Relaxed structures from a DFT study of an adlayer of CN on Mo/Si-terminated tetragonal MoSi2(110)

They can include metastable forms and reference structures, such as a clean host or a free molecule. Learned potentials proposed many of the starting structures, and made any amorphous part.

A slab (C7Mo28N7Si56), relaxed in rev-vdW-DF2 with the first 42 atoms held:
98
Lattice="12.0174 0 0 -6.0044 10.4182 0 0 0 25" pbc="T T F"
Si 10.746 0.245 6
Mo 8.155 0.744 6
Si 5.564 1.243 6
Si 3.021 1.733 6
Mo 0.43 2.232 6
Si 9.857 2.732 6
Si 7.314 3.222 6
Mo 4.723 3.721 6
Si 2.132 4.22 6
Si -0.411 4.71 6
Mo -3.002 5.209 6
Si 6.424 5.708 6
Si 3.881 6.198 6
Mo 1.29 6.697 6
Si -1.301 7.197 6
Si -3.844 7.686 6
Mo 5.583 8.186 6
Si 2.992 8.685 6
Si 0.449 9.175 6
Mo -2.142 9.674 6
Si -4.733 10.173 6
Mo 0 0 8.274
Si 9.426 0.499 8.274
Si 6.884 0.989 8.274
Mo 4.293 1.488 8.274
Si 1.702 1.988 8.274
Si -0.841 2.477 8.274
Mo 8.585 2.977 8.274
Si 5.994 3.476 8.274
Si 3.451 3.966 8.274
Mo 0.86 4.465 8.274
Si -1.731 4.964 8.274
Si 7.744 5.454 8.274
Mo 5.153 5.953 8.274
Si 2.562 6.452 8.274
Si 0.019 6.942 8.274
Mo -2.572 7.441 8.274
Si 6.854 7.941 8.274
Si 4.312 8.431 8.274
Mo 1.721 8.93 8.274
Si -0.871 9.429 8.274
Si -3.413 9.919 8.274
Mo 8.162 0.752 10.504
Mo 0.433 2.236 10.526
Si 7.308 3.213 10.527
Mo 4.726 3.709 10.501
Mo 9.015 5.204 10.528
Si 6.421 5.7 10.535
Mo 1.287 6.698 10.528
Mo 5.588 8.178 10.53
Mo -2.145 9.682 10.51
Si 10.755 0.236 10.589
Si 5.578 1.231 10.554
Si 3.007 1.747 10.572
Si 9.877 2.734 10.576
Si 2.15 4.211 10.565
Si -0.424 4.721 10.579
Si 3.91 6.191 10.559
Si -1.313 7.196 10.591
Si -3.843 7.691 10.561
Si 3.008 8.691 10.584
Si 0.449 9.168 10.568
Si -4.731 10.177 10.578
Si 5.977 3.376 12.715
Si 7.691 5.367 12.702
Si 2.584 6.348 12.669
Mo 1.719 8.944 12.743
Mo 0.005 0.017 12.795
Si 9.355 0.468 12.781
Si 6.89 0.94 12.83
Mo 4.288 1.455 12.758
Mo 8.564 2.943 12.76
Mo 0.867 4.447 12.756
Mo 5.161 5.914 12.777
Mo -2.586 7.463 12.78
Si 6.84 7.84 12.761
Si -0.929 9.402 12.787
Si -3.411 9.898 12.822
Si 1.663 1.95 12.852
Si -0.813 2.434 12.85
Si -0.016 6.882 12.956
Si 3.4 3.846 13.144
Si -1.696 4.828 13.116
Si 4.263 8.347 13.112
C 0.718 7.685 14.503
C 4.148 4.748 14.615
C -2.175 5.907 14.589
C 5.023 9.23 14.589
C 4.328 1.458 14.858
C 8.559 2.955 14.858
C 0.885 4.569 14.855
N -2.615 6.926 15.035
N 1.47 8.463 15.014
N 4.816 5.636 15.059
N 5.739 10.067 15.062
N 4.342 1.463 16.032
N 8.569 2.99 16.032
N 0.887 4.682 16.023

A slab (C8Mo28N8Si56), relaxed in rev-vdW-DF2 with the first 42 atoms held:
100
Lattice="12.0174 0 0 -6.0044 10.4182 0 0 0 25" pbc="T T F"
Si 10.746 0.245 6
Mo 8.155 0.744 6
Si 5.564 1.243 6
Si 3.021 1.733 6
Mo 0.43 2.232 6
Si 9.857 2.732 6
Si 7.314 3.222 6
Mo 4.723 3.721 6
Si 2.132 4.22 6
Si -0.411 4.71 6
Mo -3.002 5.209 6
Si 6.424 5.708 6
Si 3.881 6.198 6
Mo 1.29 6.697 6
Si -1.301 7.197 6
Si -3.844 7.686 6
Mo 5.583 8.186 6
Si 2.992 8.685 6
Si 0.449 9.175 6
Mo -2.142 9.674 6
Si -4.733 10.173 6
Mo 0 0 8.274
Si 9.426 0.499 8.274
Si 6.884 0.989 8.274
Mo 4.293 1.488 8.274
Si 1.702 1.988 8.274
Si -0.841 2.477 8.274
Mo 8.585 2.977 8.274
Si 5.994 3.476 8.274
Si 3.451 3.966 8.274
Mo 0.86 4.465 8.274
Si -1.731 4.964 8.274
Si 7.744 5.454 8.274
Mo 5.153 5.953 8.274
Si 2.562 6.452 8.274
Si 0.019 6.942 8.274
Mo -2.572 7.441 8.274
Si 6.854 7.941 8.274
Si 4.312 8.431 8.274
Mo 1.721 8.93 8.274
Si -0.871 9.429 8.274
Si -3.413 9.919 8.274
Mo 8.145 0.748 10.52
Si 5.568 1.238 10.541
Si 3.016 1.736 10.525
Mo 0.428 2.231 10.508
Mo 4.72 3.72 10.521
Mo -3.004 5.212 10.532
Mo 1.275 6.696 10.486
Mo 5.597 8.183 10.505
Mo -2.136 9.68 10.532
Si -4.722 10.161 10.543
Si 10.725 0.26 10.57
Si 9.864 2.719 10.588
Si 7.298 3.242 10.575
Si 2.123 4.24 10.556
Si -0.404 4.7 10.571
Si 6.439 5.714 10.578
Si 3.859 6.203 10.598
Si -1.294 7.196 10.577
Si -3.827 7.679 10.598
Si 2.976 8.678 10.558
Si 0.447 9.165 10.563
Si 1.699 1.922 12.685
Si 3.411 4.004 12.722
Si -1.754 4.944 12.729
Si 4.324 8.456 12.683
Mo 1.745 8.893 12.736
Mo 6.019 10.396 12.746
Si 6.873 1.032 12.751
Mo 4.243 1.502 12.775
Mo 8.577 2.956 12.764
Mo 0.874 4.464 12.782
Mo 5.131 5.975 12.764
Si 0.129 6.926 12.813
Si 6.833 7.915 12.807
Si -3.462 9.912 12.804
Si 5.885 3.433 12.857
Mo -2.505 7.515 12.89
Si -0.784 9.497 12.893
Si 9.462 0.521 13.118
Si -0.881 2.423 13.105
Si 7.512 5.233 13.24
Si 2.519 6.426 13.281
C -3.337 6.503 14.451
C -1.616 8.517 14.537
C -0.105 3.269 14.593
C 2.727 10.055 14.603
C 3.723 6.242 14.726
C 3.979 1.519 14.848
C -5.859 10.382 14.84
C 8.635 2.827 14.862
N 7.955 5.734 15.03
N 2.066 9.157 15.039
N 0.612 4.112 15.053
N 4.826 6.074 15.142
N -1.046 9.039 15.435
N 3.757 1.624 15.998
N 8.71 2.697 16.026
N -5.775 10.351 16.012

A slab (C8Mo28N8Si56), relaxed in rev-vdW-DF2 with the first 42 atoms held:
100
Lattice="12.0174 0 0 -6.0044 10.4182 0 0 0 25" pbc="T T F"
Si 10.746 0.245 6
Mo 8.155 0.744 6
Si 5.564 1.243 6
Si 3.021 1.733 6
Mo 0.43 2.232 6
Si 9.857 2.732 6
Si 7.314 3.222 6
Mo 4.723 3.721 6
Si 2.132 4.22 6
Si -0.411 4.71 6
Mo -3.002 5.209 6
Si 6.424 5.708 6
Si 3.881 6.198 6
Mo 1.29 6.697 6
Si -1.301 7.197 6
Si -3.844 7.686 6
Mo 5.583 8.186 6
Si 2.992 8.685 6
Si 0.449 9.175 6
Mo -2.142 9.674 6
Si -4.733 10.173 6
Mo 0 0 8.274
Si 9.426 0.499 8.274
Si 6.884 0.989 8.274
Mo 4.293 1.488 8.274
Si 1.702 1.988 8.274
Si -0.841 2.477 8.274
Mo 8.585 2.977 8.274
Si 5.994 3.476 8.274
Si 3.451 3.966 8.274
Mo 0.86 4.465 8.274
Si -1.731 4.964 8.274
Si 7.744 5.454 8.274
Mo 5.153 5.953 8.274
Si 2.562 6.452 8.274
Si 0.019 6.942 8.274
Mo -2.572 7.441 8.274
Si 6.854 7.941 8.274
Si 4.312 8.431 8.274
Mo 1.721 8.93 8.274
Si -0.871 9.429 8.274
Si -3.413 9.919 8.274
Mo 8.138 0.75 10.533
Mo 0.435 2.222 10.512
Mo 4.714 3.721 10.524
Mo -2.987 5.212 10.502
Mo 1.273 6.7 10.512
Mo 5.595 8.176 10.515
Si 0.485 9.16 10.487
Mo -2.144 9.675 10.535
Si -4.755 10.167 10.476
Si 10.713 0.261 10.576
Si 5.555 1.262 10.557
Si 3.029 1.743 10.566
Si 9.868 2.725 10.586
Si 7.31 3.254 10.558
Si 2.126 4.236 10.559
Si -0.401 4.699 10.554
Si 6.451 5.703 10.596
Si 3.861 6.193 10.607
Si -1.293 7.183 10.58
Si -3.834 7.649 10.622
Si 2.982 8.671 10.584
Si -0.699 9.395 12.597
Si 1.666 1.996 12.722
Mo 0.847 4.468 12.745
Si -1.751 4.935 12.695
Si 4.353 8.419 12.71
Si -3.579 9.926 12.652
Mo 6.021 10.4 12.728
Si 6.888 1.026 12.772
Mo 8.567 2.98 12.764
Si 5.938 3.418 12.756
Si 3.365 4.016 12.818
Mo 5.143 5.944 12.78
Si 6.809 7.889 12.835
Mo 1.73 8.892 12.772
Mo 4.27 1.489 12.854
Si 0.094 6.892 12.896
Mo -2.51 7.584 12.923
Si 9.458 0.542 13.087
Si -0.886 2.426 13.12
Si 2.49 6.433 13.301
Si 7.436 5.156 13.453
C -2.318 9.181 14.177
N -2.247 10.392 14.37
C 4.031 2.779 14.522
C -3.217 6.502 14.499
C -0.17 3.305 14.612
C 2.752 10.075 14.585
C 3.715 6.286 14.73
C -5.857 10.299 14.829
C 8.557 2.826 14.869
N 0.498 4.175 15.085
N 8.067 5.746 15.089
N 2.103 9.183 15.051
N 4.82 6.192 15.16
N 3.725 3.414 15.474
N 8.537 2.664 16.03
N -5.69 10.218 15.988

A slab (C8Mo28N8Si56), relaxed in rev-vdW-DF2 with the first 42 atoms held:
100
Lattice="12.0174 0 0 -6.0044 10.4182 0 0 0 25" pbc="T T F"
Si 10.746 0.245 6
Mo 8.155 0.744 6
Si 5.564 1.243 6
Si 3.021 1.733 6
Mo 0.43 2.232 6
Si 9.857 2.732 6
Si 7.314 3.222 6
Mo 4.723 3.721 6
Si 2.132 4.22 6
Si -0.411 4.71 6
Mo -3.002 5.209 6
Si 6.424 5.708 6
Si 3.881 6.198 6
Mo 1.29 6.697 6
Si -1.301 7.197 6
Si -3.844 7.686 6
Mo 5.583 8.186 6
Si 2.992 8.685 6
Si 0.449 9.175 6
Mo -2.142 9.674 6
Si -4.733 10.173 6
Mo 0 0 8.274
Si 9.426 0.499 8.274
Si 6.884 0.989 8.274
Mo 4.293 1.488 8.274
Si 1.702 1.988 8.274
Si -0.841 2.477 8.274
Mo 8.585 2.977 8.274
Si 5.994 3.476 8.274
Si 3.451 3.966 8.274
Mo 0.86 4.465 8.274
Si -1.731 4.964 8.274
Si 7.744 5.454 8.274
Mo 5.153 5.953 8.274
Si 2.562 6.452 8.274
Si 0.019 6.942 8.274
Mo -2.572 7.441 8.274
Si 6.854 7.941 8.274
Si 4.312 8.431 8.274
Mo 1.721 8.93 8.274
Si -0.871 9.429 8.274
Si -3.413 9.919 8.274
Si 10.737 0.269 10.546
Si 5.564 1.253 10.539
Mo 0.431 2.245 10.518
Mo 4.73 3.724 10.522
Mo -2.996 5.21 10.547
Si 6.431 5.709 10.53
Si 3.884 6.198 10.53
Mo 1.302 6.686 10.496
Mo 5.579 8.185 10.507
Si 0.461 9.15 10.542
Mo -2.142 9.682 10.486
Mo 8.161 0.744 10.591
Si 2.995 1.721 10.562
Si 9.844 2.742 10.617
Si 7.323 3.215 10.624
Si 2.152 4.213 10.552
Si -0.416 4.722 10.576
Si -1.29 7.191 10.589
Si -3.836 7.71 10.562
Si 3.009 8.682 10.571
Si -4.712 10.172 10.559
Si -0.897 9.387 12.647
Mo 0.011 0.022 12.735
Si 7.697 5.503 12.723
Si 2.564 6.409 12.696
Mo -2.602 7.475 12.739
Si 6.826 8.011 12.747
Mo 1.705 8.866 12.731
Si 6.732 0.937 12.848
Mo 4.286 1.482 12.75
Si 1.684 2.018 12.83
Si -0.791 2.502 12.815
Si 3.489 3.942 12.834
Mo 0.886 4.471 12.765
Mo 5.152 5.965 12.788
Si 4.338 8.38 12.835
Mo 8.569 3.014 12.906
Si 5.942 3.468 12.858
Si 9.541 0.299 12.956
Si -1.629 5.081 12.998
Si -0.025 6.947 13.167
Si -3.477 10.016 13.179
C 7.826 1.433 14.284
N 9.07 1.356 14.399
C -2.501 4.51 14.545
C -3.111 8.888 14.634
C 0.724 7.825 14.663
C -0.019 0.109 14.837
C 4.524 1.205 14.82
C 0.957 4.615 14.856
C 5.077 5.985 14.878
N 1.471 8.691 15.022
N -2.769 7.825 15.06
N 8.652 4.004 15.187
N -0.041 0.16 16.009
N 4.757 1.007 15.954
N 0.964 4.738 16.024
N 5.042 6.006 16.052

A slab (C8Mo28N8Si56), relaxed in rev-vdW-DF2 with the first 42 atoms held:
100
Lattice="12.0174 0 0 -6.0044 10.4182 0 0 0 25" pbc="T T F"
Si 10.746 0.245 6
Mo 8.155 0.744 6
Si 5.564 1.243 6
Si 3.021 1.733 6
Mo 0.43 2.232 6
Si 9.857 2.732 6
Si 7.314 3.222 6
Mo 4.723 3.721 6
Si 2.132 4.22 6
Si -0.411 4.71 6
Mo -3.002 5.209 6
Si 6.424 5.708 6
Si 3.881 6.198 6
Mo 1.29 6.697 6
Si -1.301 7.197 6
Si -3.844 7.686 6
Mo 5.583 8.186 6
Si 2.992 8.685 6
Si 0.449 9.175 6
Mo -2.142 9.674 6
Si -4.733 10.173 6
Mo 0 0 8.274
Si 9.426 0.499 8.274
Si 6.884 0.989 8.274
Mo 4.293 1.488 8.274
Si 1.702 1.988 8.274
Si -0.841 2.477 8.274
Mo 8.585 2.977 8.274
Si 5.994 3.476 8.274
Si 3.451 3.966 8.274
Mo 0.86 4.465 8.274
Si -1.731 4.964 8.274
Si 7.744 5.454 8.274
Mo 5.153 5.953 8.274
Si 2.562 6.452 8.274
Si 0.019 6.942 8.274
Mo -2.572 7.441 8.274
Si 6.854 7.941 8.274
Si 4.312 8.431 8.274
Mo 1.721 8.93 8.274
Si -0.871 9.429 8.274
Si -3.413 9.919 8.274
Si 10.76 0.242 10.47
Mo 8.157 0.749 10.521
Si 5.539 1.257 10.487
Mo 0.427 2.227 10.523
Mo 4.75 3.716 10.502
Si 6.432 5.706 10.53
Si 3.91 6.189 10.531
Mo 5.568 8.198 10.512
Mo -2.133 9.683 10.51
Si 3.005 1.749 10.587
Si 9.856 2.749 10.594
Si 7.328 3.225 10.603
Si 2.168 4.199 10.578
Si -0.412 4.701 10.558
Mo -2.991 5.2 10.567
Mo 1.282 6.697 10.559
Si -1.302 7.199 10.57
Si -3.848 7.712 10.574
Si 2.978 8.673 10.62
Si 0.467 9.156 10.577
Si -4.704 10.168 10.565
Si 9.567 0.49 12.6
Mo 12.001 0.004 12.731
Si 6.745 0.994 12.656
Si 2.631 6.228 12.653
Mo -2.597 7.467 12.73
Si -0.899 9.434 12.725
Mo 4.302 1.486 12.755
Si 1.646 1.944 12.825
Si -0.791 2.467 12.839
Si 5.946 3.507 12.791
Mo 0.845 4.418 12.752
Si 7.667 5.6 12.755
Mo 5.16 6.012 12.765
Si 6.766 7.99 12.793
Mo 8.556 2.877 12.902
Si 4.308 8.403 12.886
Mo 1.745 9.014 12.876
Si -1.661 5.053 12.973
Si -0.067 6.921 12.968
Si -3.43 9.979 13.121
Si 3.273 3.751 13.435
C 8.156 1.343 14.18
N 7.786 0.19 14.387
C -2.539 4.428 14.494
C 4.476 5.178 14.537
C 0.898 7.444 14.48
C -3.111 8.884 14.621
C 4.499 1.256 14.839
C 0.621 4.525 14.846
C 5.931 10.391 14.836
N 1.862 7.906 15.008
N 3.772 4.38 15.122
N -2.804 7.82 15.069
N 8.648 3.907 15.169
N 4.702 1.065 15.979
N 0.405 4.605 15.997
N 5.832 10.358 16.005

A slab (C10Mo28N10Si56), relaxed in rev-vdW-DF2 with the first 42 atoms held:
104
Lattice="12.0174 0 0 -6.0044 10.4182 0 0 0 25" pbc="T T F"
Si 10.746 0.245 6
Mo 8.155 0.744 6
Si 5.564 1.243 6
Si 3.021 1.733 6
Mo 0.43 2.232 6
Si 9.857 2.732 6
Si 7.314 3.222 6
Mo 4.723 3.721 6
Si 2.132 4.22 6
Si -0.411 4.71 6
Mo -3.002 5.209 6
Si 6.424 5.708 6
Si 3.881 6.198 6
Mo 1.29 6.697 6
Si -1.301 7.197 6
Si -3.844 7.686 6
Mo 5.583 8.186 6
Si 2.992 8.685 6
Si 0.449 9.175 6
Mo -2.142 9.674 6
Si -4.733 10.173 6
Mo 0 0 8.274
Si 9.426 0.499 8.274
Si 6.884 0.989 8.274
Mo 4.293 1.488 8.274
Si 1.702 1.988 8.274
Si -0.841 2.477 8.274
Mo 8.585 2.977 8.274
Si 5.994 3.476 8.274
Si 3.451 3.966 8.274
Mo 0.86 4.465 8.274
Si -1.731 4.964 8.274
Si 7.744 5.454 8.274
Mo 5.153 5.953 8.274
Si 2.562 6.452 8.274
Si 0.019 6.942 8.274
Mo -2.572 7.441 8.274
Si 6.854 7.941 8.274
Si 4.312 8.431 8.274
Mo 1.721 8.93 8.274
Si -0.871 9.429 8.274
Si -3.413 9.919 8.274
Mo 8.146 0.74 10.517
Si 3.056 1.728 10.503
Mo 0.417 2.244 10.525
Mo 4.717 3.711 10.492
Si 2.163 4.256 10.504
Mo 8.99 5.202 10.51
Mo 1.263 6.698 10.46
Mo 5.585 8.212 10.501
Mo -2.133 9.677 10.529
Si 10.734 0.252 10.6
Si 5.58 1.252 10.552
Si 9.853 2.728 10.586
Si 7.292 3.235 10.593
Si -0.446 4.715 10.62
Si 6.421 5.709 10.559
Si 3.854 6.218 10.57
Si -1.316 7.171 10.589
Si -3.852 7.673 10.581
Si 2.983 8.675 10.575
Si 0.432 9.155 10.564
Si -4.737 10.173 10.559
Si 1.789 2.057 12.574
Si 6.904 0.995 12.736
Si 3.457 4.114 12.696
Mo 0.9 4.485 12.726
Mo 5.193 6.003 12.712
Si 0.121 6.925 12.738
Si 4.277 8.351 12.73
Mo 1.727 8.883 12.727
Si -3.417 9.866 12.708
Mo 0.043 0.008 12.81
Mo 4.242 1.498 12.789
Mo 8.588 2.937 12.783
Si 7.674 5.328 12.82
Mo -2.594 7.385 12.851
Si 6.819 7.929 12.934
Si -0.936 2.572 12.95
Si 9.467 0.462 13.123
Si -0.718 9.539 13.069
Si -1.705 4.952 13.32
Si 6.046 3.287 13.363
Si 2.58 6.428 13.469
C 0.996 1.699 14.271
N -0.323 1.665 14.39
C -1.772 8.401 14.438
C 3.227 1.464 14.544
C 5.412 4.959 14.485
C -3.519 6.4 14.48
C -0.016 4.737 14.583
C 6.287 9.264 14.57
C 2.713 10.02 14.616
C 8.567 2.723 14.875
N -1.08 9.201 15.011
N 2.108 1.534 15.092
N 5.683 3.938 15.085
N 2.005 9.166 15.059
N -1.037 4.918 15.195
C 2.739 6.291 15.304
N 7.985 5.91 15.429
N 6.554 8.688 15.568
N 8.554 2.507 16.028
N 2.816 6.131 16.457

A slab (C10Mo28N10Si56), relaxed in rev-vdW-DF2 with the first 42 atoms held:
104
Lattice="12.0174 0 0 -6.0044 10.4182 0 0 0 25" pbc="T T F"
Si 10.746 0.245 6
Mo 8.155 0.744 6
Si 5.564 1.243 6
Si 3.021 1.733 6
Mo 0.43 2.232 6
Si 9.857 2.732 6
Si 7.314 3.222 6
Mo 4.723 3.721 6
Si 2.132 4.22 6
Si -0.411 4.71 6
Mo -3.002 5.209 6
Si 6.424 5.708 6
Si 3.881 6.198 6
Mo 1.29 6.697 6
Si -1.301 7.197 6
Si -3.844 7.686 6
Mo 5.583 8.186 6
Si 2.992 8.685 6
Si 0.449 9.175 6
Mo -2.142 9.674 6
Si -4.733 10.173 6
Mo 0 0 8.274
Si 9.426 0.499 8.274
Si 6.884 0.989 8.274
Mo 4.293 1.488 8.274
Si 1.702 1.988 8.274
Si -0.841 2.477 8.274
Mo 8.585 2.977 8.274
Si 5.994 3.476 8.274
Si 3.451 3.966 8.274
Mo 0.86 4.465 8.274
Si -1.731 4.964 8.274
Si 7.744 5.454 8.274
Mo 5.153 5.953 8.274
Si 2.562 6.452 8.274
Si 0.019 6.942 8.274
Mo -2.572 7.441 8.274
Si 6.854 7.941 8.274
Si 4.312 8.431 8.274
Mo 1.721 8.93 8.274
Si -0.871 9.429 8.274
Si -3.413 9.919 8.274
Mo 8.157 0.743 10.507
Si 5.586 1.246 10.509
Mo 0.407 2.237 10.495
Mo 4.726 3.721 10.502
Si 2.136 4.217 10.514
Mo 8.982 5.216 10.513
Mo 1.264 6.693 10.471
Si -3.807 7.679 10.492
Mo 5.591 8.212 10.53
Si 2.933 8.688 10.497
Mo -2.144 9.67 10.536
Si 10.743 0.263 10.593
Si 2.998 1.752 10.599
Si 9.858 2.741 10.553
Si 7.295 3.236 10.579
Si -0.437 4.713 10.62
Si 6.404 5.696 10.593
Si 3.857 6.18 10.619
Si -1.304 7.166 10.601
Si 0.42 9.156 10.572
Si -4.732 10.223 10.57
Si 6.987 7.958 12.65
Si 4.131 8.364 12.558
Si 6.88 0.987 12.695
Mo 4.316 1.49 12.698
Si 3.416 4.007 12.658
Mo 0.901 4.438 12.742
Mo 1.718 8.895 12.733
Si -0.86 2.585 12.777
Mo 8.596 2.977 12.755
Si 7.703 5.345 12.829
Mo 5.186 6.043 12.837
Si 0.129 6.907 12.756
Si -3.418 10.022 12.75
Mo -0.012 0.02 12.857
Mo -2.601 7.409 12.858
Si -0.768 9.535 13.045
Si 9.423 0.559 13.06
Si 6.079 3.242 13.252
Si 1.754 2.059 13.384
Si -1.712 4.955 13.359
Si 2.523 6.425 13.49
C 5.825 8.86 14.152
N 5.752 7.64 14.3
C -0.385 1.272 14.526
C 5.317 4.782 14.452
C -3.524 6.466 14.519
C -1.771 8.422 14.455
C 3.454 1.711 14.573
C -0.017 4.667 14.591
C 2.695 10.114 14.566
C 8.487 2.783 14.842
N 5.608 3.774 15.043
N 2.014 9.256 15.043
N -1.088 9.2 15.061
N 2.437 1.925 15.192
N -1.044 4.911 15.176
C 2.755 6.351 15.32
N -0.658 1.861 15.516
N 7.959 6.002 15.467
N 8.372 2.593 15.995
N 2.937 6.26 16.469

A slab (C10Mo28N10Si56), relaxed in rev-vdW-DF2 with the first 42 atoms held:
104
Lattice="12.0174 0 0 -6.0044 10.4182 0 0 0 25" pbc="T T F"
Si 10.746 0.245 6
Mo 8.155 0.744 6
Si 5.564 1.243 6
Si 3.021 1.733 6
Mo 0.43 2.232 6
Si 9.857 2.732 6
Si 7.314 3.222 6
Mo 4.723 3.721 6
Si 2.132 4.22 6
Si -0.411 4.71 6
Mo -3.002 5.209 6
Si 6.424 5.708 6
Si 3.881 6.198 6
Mo 1.29 6.697 6
Si -1.301 7.197 6
Si -3.844 7.686 6
Mo 5.583 8.186 6
Si 2.992 8.685 6
Si 0.449 9.175 6
Mo -2.142 9.674 6
Si -4.733 10.173 6
Mo 0 0 8.274
Si 9.426 0.499 8.274
Si 6.884 0.989 8.274
Mo 4.293 1.488 8.274
Si 1.702 1.988 8.274
Si -0.841 2.477 8.274
Mo 8.585 2.977 8.274
Si 5.994 3.476 8.274
Si 3.451 3.966 8.274
Mo 0.86 4.465 8.274
Si -1.731 4.964 8.274
Si 7.744 5.454 8.274
Mo 5.153 5.953 8.274
Si 2.562 6.452 8.274
Si 0.019 6.942 8.274
Mo -2.572 7.441 8.274
Si 6.854 7.941 8.274
Si 4.312 8.431 8.274
Mo 1.721 8.93 8.274
Si -0.871 9.429 8.274
Si -3.413 9.919 8.274
Mo 8.157 0.747 10.511
Si 3.014 1.74 10.534
Mo 4.702 3.713 10.486
Mo 9.009 5.213 10.508
Mo 1.27 6.697 10.461
Mo 5.589 8.2 10.513
Mo -2.132 9.676 10.528
Si 10.737 0.246 10.598
Si 5.567 1.263 10.554
Mo 0.426 2.232 10.553
Si 9.862 2.718 10.568
Si 7.275 3.24 10.577
Si 2.139 4.242 10.573
Si -0.391 4.703 10.559
Si 6.417 5.693 10.555
Si 3.848 6.209 10.574
Si -1.283 7.191 10.57
Si -3.839 7.683 10.562
Si 2.988 8.678 10.585
Si 0.452 9.164 10.557
Si -4.736 10.167 10.567
Si 6.879 1.006 12.7
Mo 8.572 2.983 12.74
Si 3.468 4.054 12.732
Si -1.732 4.937 12.687
Mo 5.2 5.968 12.715
Mo 1.732 8.916 12.738
Mo 4.291 1.473 12.767
Si 1.771 1.954 12.794
Mo 0.87 4.472 12.779
Si 0.206 6.93 12.793
Mo -2.543 7.421 12.815
Si 6.876 7.901 12.78
Si 4.262 8.282 12.831
Si -3.403 9.913 12.772
Mo 6.018 10.402 12.82
Si 7.686 5.367 12.854
Si -0.811 9.437 12.906
Si 9.44 0.557 13.079
Si -0.942 2.474 13.067
Si 6.041 3.291 13.401
Si 2.542 6.405 13.548
C 0.885 0.913 14.505
C -0.23 3.388 14.546
C 5.462 4.985 14.526
C -3.362 6.387 14.473
C -1.691 8.392 14.505
C 5.335 9.271 14.475
C 2.612 10.179 14.575
C 4.366 1.393 14.842
C 8.722 2.881 14.833
N 0.408 4.298 15.002
N 1.841 9.371 15.006
N 5.804 3.988 15.123
N 8.159 5.934 15.449
C 2.712 6.352 15.373
N 4.952 8.702 15.441
N 1.379 1.359 15.484
N -1.159 8.827 15.47
N 4.446 1.33 16.014
N 8.893 2.751 15.988
N 2.815 6.265 16.531

A slab (C10Mo28N10Si56), relaxed in rev-vdW-DF2 with the first 42 atoms held:
104
Lattice="12.0174 0 0 -6.0044 10.4182 0 0 0 25" pbc="T T F"
Si 10.746 0.245 6
Mo 8.155 0.744 6
Si 5.564 1.243 6
Si 3.021 1.733 6
Mo 0.43 2.232 6
Si 9.857 2.732 6
Si 7.314 3.222 6
Mo 4.723 3.721 6
Si 2.132 4.22 6
Si -0.411 4.71 6
Mo -3.002 5.209 6
Si 6.424 5.708 6
Si 3.881 6.198 6
Mo 1.29 6.697 6
Si -1.301 7.197 6
Si -3.844 7.686 6
Mo 5.583 8.186 6
Si 2.992 8.685 6
Si 0.449 9.175 6
Mo -2.142 9.674 6
Si -4.733 10.173 6
Mo 0 0 8.274
Si 9.426 0.499 8.274
Si 6.884 0.989 8.274
Mo 4.293 1.488 8.274
Si 1.702 1.988 8.274
Si -0.841 2.477 8.274
Mo 8.585 2.977 8.274
Si 5.994 3.476 8.274
Si 3.451 3.966 8.274
Mo 0.86 4.465 8.274
Si -1.731 4.964 8.274
Si 7.744 5.454 8.274
Mo 5.153 5.953 8.274
Si 2.562 6.452 8.274
Si 0.019 6.942 8.274
Mo -2.572 7.441 8.274
Si 6.854 7.941 8.274
Si 4.312 8.431 8.274
Mo 1.721 8.93 8.274
Si -0.871 9.429 8.274
Si -3.413 9.919 8.274
Mo 8.149 0.727 10.496
Si 5.592 1.245 10.495
Mo 0.401 2.242 10.495
Si 9.846 2.715 10.537
Mo 4.725 3.724 10.497
Si 6.399 5.719 10.539
Mo 1.281 6.688 10.537
Si 0.432 9.168 10.54
Mo -2.136 9.674 10.493
Si -4.733 10.201 10.542
Si 10.732 0.243 10.595
Si 2.991 1.744 10.569
Si 7.296 3.209 10.561
Si 2.11 4.201 10.551
Si -0.42 4.719 10.554
Mo -3.006 5.224 10.55
Si 3.88 6.191 10.59
Si -1.319 7.201 10.605
Si -3.828 7.7 10.58
Mo 5.59 8.186 10.56
Si 3.012 8.684 10.588
Si 6.864 0.908 12.71
Mo 4.301 1.476 12.665
Mo 8.587 2.941 12.693
Si 3.419 3.898 12.664
Si 7.61 5.277 12.682
Mo 1.689 8.913 12.742
Si -3.429 10.028 12.683
Mo 0.053 0.038 12.782
Si -0.849 2.411 12.757
Mo 0.849 4.459 12.827
Si 0.014 6.958 12.779
Si 6.905 7.941 12.787
Si -1.728 4.858 12.915
Mo 5.15 5.933 12.876
Si 2.57 6.5 12.892
Mo -2.563 7.561 12.887
Si -0.858 9.498 12.871
Si 9.406 0.493 13.147
Si 4.258 8.631 13.111
Si 6.08 3.181 13.18
Si 1.709 1.988 13.4
C -2.427 5.73 14.415
C -0.064 3.555 14.521
C 5.448 4.665 14.45
C 1.716 5.413 14.513
C 4.812 7.196 14.462
C -1.973 8.757 14.528
C 3.462 1.695 14.561
C 9.02 1.538 14.656
C 1.525 9.022 14.827
C -5.857 10.399 14.868
N 8.667 2.609 15.045
N 5.811 3.685 15.049
N -3.147 6.444 15.043
N 4.434 8.155 15.073
N 2.449 1.957 15.163
N -0.549 3.144 15.519
N 2.261 5.855 15.466
N -1.638 9.3 15.526
N 1.406 9.137 15.99
N -5.722 10.326 16.033
